Relaxed structures from a DFT study of C on Ga's site at the perfect screw dislocation in GaAs (F-43m)

They can include metastable forms and reference structures, such as a clean host or a free molecule. Learned potentials proposed many of the starting structures, and made any amorphous part.

The defect in the dipole's cell (As288CGa287, net moment 1 μB), relaxed in r2SCAN:
576
Lattice="21.2493 -19.6576 2.0034 20.655 19.6576 -2.0062 0 0 16.0337" pbc="T T T"
Ga 30.108 10.239 -0.956
Ga 13.828 6.887 -0.682
As 13.834 9.348 -0.749
As 27.786 9.44 -0.724
Ga 16.149 10.178 -0.6
Ga 23.12 10.265 -0.557
As 16.148 12.636 -0.565
Ga 25.437 13.56 -0.579
As 18.503 6.122 -0.505
As 25.457 6.2 -0.55
Ga 20.81 6.967 -0.483
As 20.807 9.422 -0.526
As 23.117 12.72 -0.499
Ga 18.459 13.476 -0.473
Ga 18.523 3.667 -0.359
As 18.435 15.93 -0.325
Ga 20.738 16.783 -0.291
Ga 23.269 0.446 -0.032
Ga 40.724 0.398 0.035
As 20.659 19.232 -0.025
Ga 5.826 0.469 0.125
As 25.696 -3.652 0.389
Ga 14.103 -2.942 0.388
As 5.698 2.912 0.389
Ga 35.986 3.605 0.432
Ga 28.018 -2.853 0.468
As 33.659 2.722 0.585
Ga 8.025 3.663 0.615
As 11.828 -3.838 0.733
As 8.013 6.142 0.736
As 30.397 -6.95 0.834
Ga 11.811 -6.253 0.784
Ga 31.283 6.925 0.917
As 10.332 9.399 0.978
As 31.287 9.384 0.991
As 9.465 -6.965 1.137
Ga 10.33 6.93 1.054
Ga 32.698 -6.134 1.183
Ga 12.655 10.189 1.202
As 32.665 -3.633 1.263
As 12.708 2.753 1.32
As 28.97 6.123 1.257
Ga 26.614 10.271 1.309
Ga 28.942 3.656 1.38
As 15.006 6.082 1.368
As 17.317 9.377 1.422
As 24.291 9.454 1.432
As 26.615 12.729 1.378
Ga 14.973 13.458 1.42
Ga 15.004 3.616 1.512
As 21.981 6.157 1.531
Ga 17.318 6.918 1.473
Ga 24.288 7.002 1.466
Ga 19.629 10.217 1.477
As 19.621 12.672 1.526
Ga 21.932 13.515 1.527
As 4.758 -3.639 1.599
Ga 35.007 -2.915 1.577
Ga 7.069 -2.755 1.552
As 26.617 2.94 1.583
As 19.703 2.848 1.682
Ga 22 3.704 1.673
As 21.899 15.966 1.684
As 10.655 -0.62 1.813
As 34.824 -0.474 1.928
Ga 12.877 0.317 1.922
As 17.502 -0.456 2.02
As 24.453 -0.378 2.021
Ga 2.29 0.431 2.006
Ga 19.794 0.401 1.976
Ga 37.177 0.368 2.017
Ga 26.724 0.528 1.953
As 6.993 -0.322 2.123
As 20.007 -16.809 2.298
Ga 22.316 -15.959 2.312
As 22.223 -3.678 2.298
Ga 17.566 -2.907 2.28
Ga 24.529 -2.823 2.346
As 22.285 -13.503 2.448
As 19.932 -6.984 2.447
As 15.266 -3.756 2.405
As 37.157 2.81 2.393
Ga 4.545 3.721 2.41
Ga 17.625 -12.745 2.497
Ga 24.599 -12.67 2.521
As 17.62 -10.288 2.547
Ga 19.937 -9.441 2.497
Ga 15.276 -6.208 2.544
Ga 22.244 -6.135 2.453
As 15.302 -13.593 2.594
As 24.591 -10.208 2.55
As 26.899 -6.91 2.605
As 29.213 -3.654 2.597
Ga 26.902 -9.369 2.682
Ga 10.629 -2.884 2.731
As 9.178 2.99 2.737
Ga 12.962 -9.485 2.764
As 12.964 -7.035 2.777
Ga 29.226 -6.129 2.784
Ga 32.428 3.502 2.753
As 32.422 6.001 2.843
Ga 30.111 10.232 3.049
As 11.52 6.106 3.129
As 33.905 -7.006 3.186
Ga 8.286 -6.102 3.208
Ga 9.122 0.593 3.2
Ga 11.519 3.633 3.216
Ga 31.455 -2.864 3.283
Ga 13.833 6.92 3.326
Ga 27.789 6.971 3.283
As 13.825 9.387 3.254
As 27.788 9.43 3.274
As 8.314 -3.643 3.398
As 30.083 2.588 3.352
Ga 16.145 10.195 3.405
Ga 23.113 10.254 3.449
As 16.137 12.653 3.438
Ga 25.424 13.543 3.418
C 29.921 0.612 3.535
As 18.495 6.111 3.502
As 25.462 6.189 3.462
Ga 20.803 6.958 3.524
As 20.8 9.413 3.481
As 23.108 12.707 3.506
Ga 18.45 13.486 3.534
As 36.205 -3.744 3.558
As 16.208 2.802 3.578
Ga 18.514 3.654 3.648
Ga 25.465 3.743 3.606
Ga 38.511 -2.904 3.691
Ga 3.549 -2.838 3.655
As 23.174 2.886 3.696
As 18.419 15.941 3.681
Ga 20.723 16.79 3.718
As 38.43 -0.455 3.948
As 28.146 -0.194 3.904
As 3.386 -0.398 3.997
As 20.983 -0.424 3.997
Ga 16.269 0.36 3.972
Ga 23.265 0.439 3.979
Ga 40.731 0.401 4
As 20.623 19.238 3.989
As 13.952 -0.495 4.059
Ga 5.661 0.428 4.08
Ga 33.729 0.431 4.052
As 31.363 -0.417 4.152
As 23.486 -16.776 4.291
Ga 18.823 -16 4.33
As 18.743 -3.732 4.295
Ga 21.042 -2.874 4.268
Ga 18.759 -6.188 4.444
As 25.756 -3.574 4.407
Ga 14.085 -2.934 4.402
As 5.714 2.901 4.402
As 18.8 -13.543 4.477
As 25.766 -13.478 4.531
Ga 21.118 -12.695 4.46
As 21.114 -10.234 4.501
Ga 23.431 -9.385 4.537
As 16.448 -7.039 4.531
As 23.436 -6.918 4.479
Ga 28.096 -2.728 4.503
Ga 35.984 3.637 4.463
Ga 14.11 -12.818 4.648
Ga 16.442 -9.498 4.568
Ga 25.756 -6.059 4.569
Ga 28.082 -12.66 4.697
As 14.124 -10.353 4.715
As 28.078 -10.201 4.705
As 11.768 -3.713 4.738
As 33.666 2.817 4.686
Ga 8.004 3.832 4.682
As 30.407 -6.958 4.847
Ga 11.77 -6.178 4.799
As 7.986 6.258 4.759
Ga 30.404 -9.421 4.931
Ga 31.274 6.911 4.914
As 10.336 9.419 4.987
As 31.287 9.374 4.99
As 9.453 -6.966 5.148
Ga 10.334 6.955 5.063
Ga 32.74 -6.212 5.16
As 32.754 -3.769 5.226
As 28.97 6.096 5.232
Ga 12.655 10.211 5.227
Ga 26.607 10.274 5.302
As 12.711 2.728 5.358
Ga 28.951 3.621 5.386
As 15.004 6.073 5.37
As 17.315 9.377 5.424
As 24.289 9.45 5.437
As 26.604 12.727 5.381
Ga 14.971 13.463 5.436
Ga 7.057 -2.823 5.515
Ga 15.015 3.603 5.527
As 21.98 6.158 5.537
Ga 17.317 6.916 5.48
Ga 24.288 6.997 5.472
Ga 19.629 10.218 5.482
As 19.622 12.675 5.528
Ga 21.935 13.52 5.532
As 4.74 -3.663 5.598
Ga 35.051 -2.921 5.564
As 26.623 2.921 5.621
Ga 9.005 0.574 5.744
As 19.705 2.849 5.685
Ga 22.001 3.706 5.677
As 21.904 15.974 5.685
As 35.027 -0.481 5.906
Ga 19.797 0.399 5.949
Ga 26.797 0.492 5.913
As 17.517 -0.465 5.972
As 24.482 -0.375 5.99
Ga 2.265 0.436 6.046
Ga 37.303 0.372 5.993
As 6.805 -0.403 6.052
Ga 12.846 0.312 6.108
As 20.002 -16.81 6.297
Ga 22.31 -15.963 6.31
As 22.223 -3.679 6.305
Ga 17.57 -2.913 6.275
Ga 24.523 -2.816 6.349
As 15.275 -3.772 6.391
As 37.183 2.807 6.395
Ga 4.533 3.728 6.39
As 22.287 -13.505 6.452
Ga 17.628 -12.734 6.505
Ga 24.6 -12.663 6.526
Ga 19.939 -9.438 6.505
As 19.935 -6.982 6.456
Ga 15.282 -6.224 6.539
Ga 22.246 -6.136 6.459
As 15.31 -13.571 6.619
As 17.624 -10.281 6.558
As 24.592 -10.205 6.555
As 26.907 -6.915 6.61
As 29.259 -3.634 6.619
Ga 12.961 -9.505 6.743
Ga 26.909 -9.379 6.677
As 12.969 -7.055 6.739
As 9.158 2.89 6.679
Ga 29.226 -6.102 6.782
Ga 10.618 -3.018 6.848
Ga 32.403 3.656 6.834
As 32.456 6.112 6.869
As 31.645 -0.519 6.99
Ga 30.109 10.229 7.049
As 10.694 -0.588 7.087
As 11.504 6.101 7.132
As 33.897 -6.983 7.227
Ga 8.273 -6.114 7.218
Ga 31.583 -2.924 7.181
Ga 11.479 3.633 7.202
Ga 27.778 6.994 7.248
Ga 13.831 6.897 7.328
As 13.833 9.357 7.251
As 27.782 9.445 7.261
As 8.275 -3.658 7.415
As 30.111 2.847 7.386
Ga 16.147 10.184 7.412
As 16.144 12.642 7.443
Ga 25.431 13.558 7.427
As 18.504 6.125 7.51
As 25.462 6.186 7.464
Ga 20.812 6.968 7.532
As 20.805 9.424 7.489
Ga 23.119 10.266 7.454
As 23.112 12.72 7.514
Ga 18.455 13.479 7.541
As 36.2 -3.741 7.58
As 16.238 2.814 7.593
Ga 25.464 3.737 7.627
Ga 38.505 -2.903 7.71
Ga 3.555 -2.828 7.658
As 23.169 2.891 7.703
Ga 18.532 3.671 7.654
As 18.43 15.933 7.686
Ga 20.733 16.784 7.724
Ga 33.76 0.319 7.919
Ga 23.255 0.443 7.947
As 14.186 -0.511 8.038
As 38.423 -0.456 7.987
As 3.454 -0.384 8.007
As 20.963 -0.418 7.99
As 27.812 -0.379 8.016
Ga 16.428 0.376 7.964
Ga 40.713 0.4 8.028
As 20.639 19.233 7.982
Ga 5.753 0.476 8.128
As 23.472 -16.769 8.299
Ga 18.831 -15.994 8.339
As 18.738 -3.723 8.302
Ga 21.036 -2.867 8.269
As 25.701 -3.655 8.411
Ga 14.129 -2.959 8.401
Ga 30.023 0.534 8.42
As 5.683 2.922 8.404
As 18.805 -13.541 8.482
As 25.762 -13.471 8.54
Ga 21.118 -12.7 8.464
As 21.108 -10.244 8.508
Ga 23.422 -9.404 8.546
As 16.451 -7.02 8.541
As 23.413 -6.948 8.487
Ga 18.761 -6.178 8.451
Ga 28.007 -2.803 8.498
Ga 35.979 3.617 8.457
Ga 16.452 -9.475 8.578
Ga 25.724 -6.11 8.575
As 33.674 2.742 8.643
Ga 7.993 3.727 8.642
Ga 14.133 -12.75 8.667
Ga 28.067 -12.621 8.738
As 14.131 -10.293 8.731
As 28.073 -10.171 8.728
As 11.858 -3.88 8.733
As 7.997 6.186 8.748
Ga 11.817 -6.296 8.799
Ga 30.407 -9.407 8.942
As 30.407 -6.939 8.853
Ga 31.284 6.975 8.932
As 10.333 9.403 8.992
As 31.295 9.426 9.01
As 9.465 -6.974 9.145
Ga 10.325 6.941 9.072
Ga 32.719 -6.15 9.203
As 28.94 6.264 9.247
Ga 12.665 10.17 9.218
As 32.719 -3.675 9.286
As 12.728 2.783 9.338
Ga 28.945 3.846 9.33
Ga 26.617 10.285 9.306
As 15.012 6.097 9.382
As 17.318 9.384 9.436
As 24.295 9.462 9.442
As 26.621 12.744 9.383
Ga 14.981 13.445 9.441
Ga 15.028 3.634 9.529
As 21.987 6.162 9.544
Ga 17.325 6.926 9.489
Ga 24.295 7.01 9.472
Ga 19.631 10.221 9.493
As 19.62 12.677 9.542
Ga 21.932 13.518 9.544
As 4.741 -3.641 9.607
Ga 35.043 -2.925 9.595
Ga 7.047 -2.769 9.55
As 26.659 2.918 9.615
As 10.71 -0.567 9.68
As 19.708 2.854 9.697
Ga 22.002 3.708 9.686
As 21.895 15.969 9.701
As 34.943 -0.478 9.917
Ga 12.953 0.361 9.919
Ga 26.607 0.455 9.943
As 17.528 -0.454 10.026
As 24.348 -0.393 10.017
Ga 2.265 0.433 10.026
Ga 19.812 0.406 9.98
Ga 37.252 0.378 10.019
As 6.932 -0.333 10.093
As 20.006 -16.808 10.307
Ga 22.312 -15.957 10.325
As 22.201 -3.691 10.311
Ga 17.58 -2.904 10.292
Ga 24.497 -2.835 10.347
As 15.283 -3.756 10.419
As 37.184 2.817 10.4
Ga 4.534 3.724 10.426
As 22.284 -13.502 10.463
Ga 17.632 -12.741 10.512
Ga 24.597 -12.665 10.536
Ga 19.938 -9.444 10.512
As 19.927 -6.989 10.464
Ga 22.235 -6.145 10.466
As 15.315 -13.581 10.617
As 17.625 -10.285 10.565
As 24.592 -10.205 10.566
As 26.909 -6.904 10.623
Ga 15.29 -6.206 10.556
As 29.266 -3.624 10.625
Ga 26.904 -9.361 10.697
Ga 10.626 -2.904 10.659
As 9.173 3.039 10.719
Ga 12.973 -9.472 10.781
As 12.979 -7.028 10.795
Ga 29.237 -6.099 10.798
Ga 32.484 3.668 10.754
As 32.482 6.124 10.859
Ga 9.044 0.631 11.021
Ga 30.009 0.644 10.96
As 11.52 6.114 11.142
Ga 30.115 10.27 11.065
As 33.921 -7.038 11.202
Ga 8.296 -6.091 11.215
Ga 11.528 3.645 11.238
Ga 31.579 -2.94 11.329
As 30.133 3.045 11.291
Ga 13.837 6.92 11.347
Ga 27.764 7.051 11.286
As 13.829 9.383 11.278
As 27.782 9.493 11.292
As 8.319 -3.622 11.392
Ga 16.148 10.191 11.426
Ga 25.434 13.542 11.438
As 18.502 6.118 11.518
As 25.461 6.204 11.472
Ga 20.811 6.963 11.539
As 20.806 9.418 11.497
Ga 23.119 10.261 11.464
As 16.142 12.648 11.463
As 23.113 12.713 11.522
As 36.226 -3.758 11.579
As 16.222 2.816 11.596
Ga 25.469 3.752 11.584
Ga 18.454 13.485 11.556
Ga 38.526 -2.907 11.715
Ga 3.547 -2.84 11.675
As 23.175 2.898 11.712
Ga 18.525 3.661 11.664
As 18.424 15.94 11.709
Ga 20.729 16.79 11.744
As 27.912 -0.324 11.938
As 13.996 -0.485 12.037
As 38.465 -0.455 11.969
As 3.378 -0.4 12.009
As 20.959 -0.42 12.024
Ga 16.301 0.374 11.97
Ga 33.958 0.378 12.037
Ga 40.755 0.401 12.028
Ga 23.228 0.451 11.99
As 20.637 19.238 12.023
Ga 5.652 0.428 12.096
As 31.726 -0.577 12.223
As 23.476 -16.774 12.308
Ga 18.839 -15.995 12.346
As 18.742 -3.723 12.316
Ga 21.038 -2.87 12.284
As 25.692 -3.64 12.41
Ga 14.09 -2.927 12.403
As 5.712 2.901 12.41
As 18.807 -13.54 12.494
As 25.759 -13.477 12.548
Ga 21.12 -12.698 12.478
As 21.109 -10.241 12.519
As 23.412 -6.943 12.495
Ga 18.765 -6.177 12.461
Ga 27.988 -2.769 12.46
Ga 36.016 3.645 12.466
Ga 16.464 -9.469 12.585
Ga 23.422 -9.402 12.555
As 16.459 -7.018 12.551
Ga 25.724 -6.102 12.581
As 33.711 2.789 12.628
Ga 14.154 -12.747 12.663
Ga 28.07 -12.651 12.721
As 14.151 -10.299 12.738
As 28.071 -10.198 12.725
As 11.762 -3.666 12.715
Ga 8.005 3.826 12.699
Ga 11.774 -6.137 12.795
As 7.985 6.252 12.773
Ga 30.399 -9.431 12.948
As 30.408 -6.973 12.861
Ga 31.293 6.966 12.923
As 10.335 9.409 13.005
As 31.293 9.419 13.011
Ga 10.332 6.946 13.084
As 9.46 -6.929 13.166
Ga 32.761 -6.31 13.198
As 32.805 -3.891 13.264
Ga 28.914 3.807 13.31
As 28.953 6.236 13.254
Ga 12.659 10.184 13.264
Ga 26.612 10.284 13.34
As 12.725 2.739 13.357
As 15.011 6.08 13.39
As 17.321 9.379 13.444
As 26.613 12.739 13.41
Ga 7.067 -2.809 13.538
Ga 15.02 3.613 13.543
Ga 17.322 6.92 13.498
Ga 24.289 7.01 13.483
As 24.291 9.461 13.456
Ga 19.634 10.22 13.5
As 19.63 12.676 13.548
Ga 14.975 13.447 13.465
As 4.752 -3.663 13.612
Ga 35.075 -2.967 13.596
Ga 9.068 0.513 13.566
As 26.634 2.948 13.609
As 21.983 6.162 13.556
Ga 21.943 13.521 13.551
As 19.704 2.853 13.707
Ga 22 3.709 13.692
As 21.917 15.976 13.706
As 35.148 -0.512 13.937
Ga 26.694 0.506 13.875
As 17.507 -0.455 14.002
As 6.851 -0.389 14.033
As 24.423 -0.38 14.017
Ga 12.828 0.303 14.041
Ga 19.79 0.404 13.984
Ga 37.393 0.376 14.037
Ga 2.285 0.43 14.079
As 20.01 -16.81 14.317
Ga 22.314 -15.964 14.334
As 22.211 -3.68 14.326
Ga 17.564 -2.903 14.294
As 15.266 -3.752 14.411
Ga 24.511 -2.828 14.359
As 37.199 2.809 14.407
Ga 4.541 3.717 14.41
As 22.288 -13.508 14.473
Ga 17.641 -12.727 14.523
Ga 24.6 -12.67 14.549
Ga 19.942 -9.435 14.524
As 19.931 -6.979 14.477
Ga 22.241 -6.137 14.477
As 15.326 -13.56 14.629
As 17.629 -10.273 14.577
As 24.587 -10.213 14.576
As 26.894 -6.934 14.625
Ga 15.282 -6.202 14.556
As 29.207 -3.672 14.589
Ga 26.904 -9.394 14.703
As 9.167 2.83 14.651
Ga 32.51 3.656 14.736
Ga 12.967 -9.461 14.759
As 12.964 -7.011 14.753
Ga 29.213 -6.135 14.793
Ga 10.634 -2.933 14.848
As 31.72 -0.636 14.75
As 32.466 6.111 14.863
As 10.723 -0.52 14.96
Ga 31.534 -3.058 15.136
As 11.504 6.084 15.147
Ga 8.28 -6.083 15.245
Ga 11.471 3.608 15.206
As 33.905 -7.016 15.275
As 30.135 3.002 15.278
Ga 27.782 6.984 15.318
As 8.296 -3.627 15.437
Ga 29.819 0.648 15.41
As 36.202 -3.755 15.622
As 16.228 2.809 15.612
Ga 25.454 3.758 15.603
Ga 38.506 -2.908 15.739
Ga 3.573 -2.831 15.681
As 23.17 2.891 15.72
Ga 33.835 0.342 15.858
As 14.136 -0.499 16.046
As 38.433 -0.461 16.05
As 3.506 -0.385 16.027
As 20.969 -0.413 16.031
As 27.787 -0.404 16.006
Ga 16.385 0.366 15.991
As 23.478 -16.774 16.322
As 18.734 -3.715 16.324
Ga 21.036 -2.864 16.296
Ga 18.846 -15.989 16.359
As 18.81 -13.538 16.503
Ga 21.122 -12.697 16.486
As 21.109 -10.242 16.528
As 23.412 -6.945 16.505
Ga 18.758 -6.171 16.471
As 25.767 -13.48 16.561
Ga 16.453 -9.466 16.595
Ga 23.423 -9.404 16.565
As 16.446 -7.011 16.56
Ga 25.724 -6.112 16.588
Ga 14.141 -12.739 16.67
As 14.129 -10.281 16.742
Ga 28.077 -12.644 16.766
As 28.074 -10.188 16.752
Ga 30.407 -9.42 16.961
